CsRb3Mg4P4 (I4mm)

CsRb3Mg4P4 was built from CsCaP (P4/nmm; itself a constructed crystal) by replacing Ca by Mg, then replacing 75% of the Cs by Rb in an ordered pattern.

Method
We optimised the atoms and lattice with plane-wave HSE06 in VASP, keeping the symmetry. For comparison we relaxed it with r2SCAN (VASP) and the machine-learned potential PET-OMat-S.

Computing times, on virtual CPUs of a shared Intel Xeon server
Method | k-points | One run
HSE06 (VASP) | 3×3×3 | 6.7 min on 4 CPUs
r2SCAN (VASP) | 4×4×4 | 4 min on 1 CPU
TPSS (VASP) | 4×4×4 | 4.8 min on 1 CPU
TASK (VASP) | 4×4×4 | 3 min on 1 CPU
HSE12 (VASP) | 3×3×3 | 2.2 min on 8 CPUs
PET-OMat-S | n/a | under 1 s on 1 CPU
One run is the wall time to compute the 12-atom cell from scratch, at fixed geometry with those k-points, plus any analysis of its bands, orbitals and charges, which differs between methods. Semilocal runs correct the energies, forces and stresses of HSE06 (VASP) for a coarse k-mesh, and a single run's time leaves them out.

The formation energy's elemental references include orthorhombic P. The HSE06 k-mesh is coarse, which can put its gap about 0.05 eV off. A review of the runs doubts the band gap from LDA (GPAW), as the result may owe much to the strain of another method's geometry.

Structure
The crystal is tetragonal (I4mm). Its primitive cell in POSCAR format:
CsRb3Mg4P4
1.0
-4.4946 4.4946 0
-4.4946 -4.4946 0
4.4946 0 8.1739
P Mg Rb Cs
4 4 3 1
Direct
0.1664 0.1664 0.8328
0.6664 0.6664 0.8328
0.3369 0.8369 0.1738
0.8343 0.3343 0.1687
0.0012 0.0003 0.0015
0.5003 0.5012 0.0015
0.0012 0.5012 0.0015
0.5003 0.0003 0.0015
0.9243 0.9243 0.3485
0.4243 0.4243 0.3485
0.5767 0.0767 0.6534
0.0678 0.5678 0.6355

Properties
Property | HSE06 | r2SCAN | PET-OMat-S
Band gap (eV) | 2.25 | 2.06 | n/a
Formation energy (eV/atom) | −0.693 | −0.779 | −0.626
Volume per atom (Å³) | 27.52 | 27.39 | 28.19
Bulk modulus (GPa) | n/a | n/a | 21

In HSE06 the gap is indirect; the conduction edge is mainly P s and Rb s. TASK in the program VASP disagrees on the band gap, giving 3.23 eV. LDA in the program GPAW disagrees on the band gap, giving 1.27 eV.

Stability
At 0 K, PET-OMat-S finds no imaginary vibration in a supercell of 48 atoms. Its HSE06 energy of mixing from CsMgP and RbMgP in the P4/nmm structure is +3 meV/atom.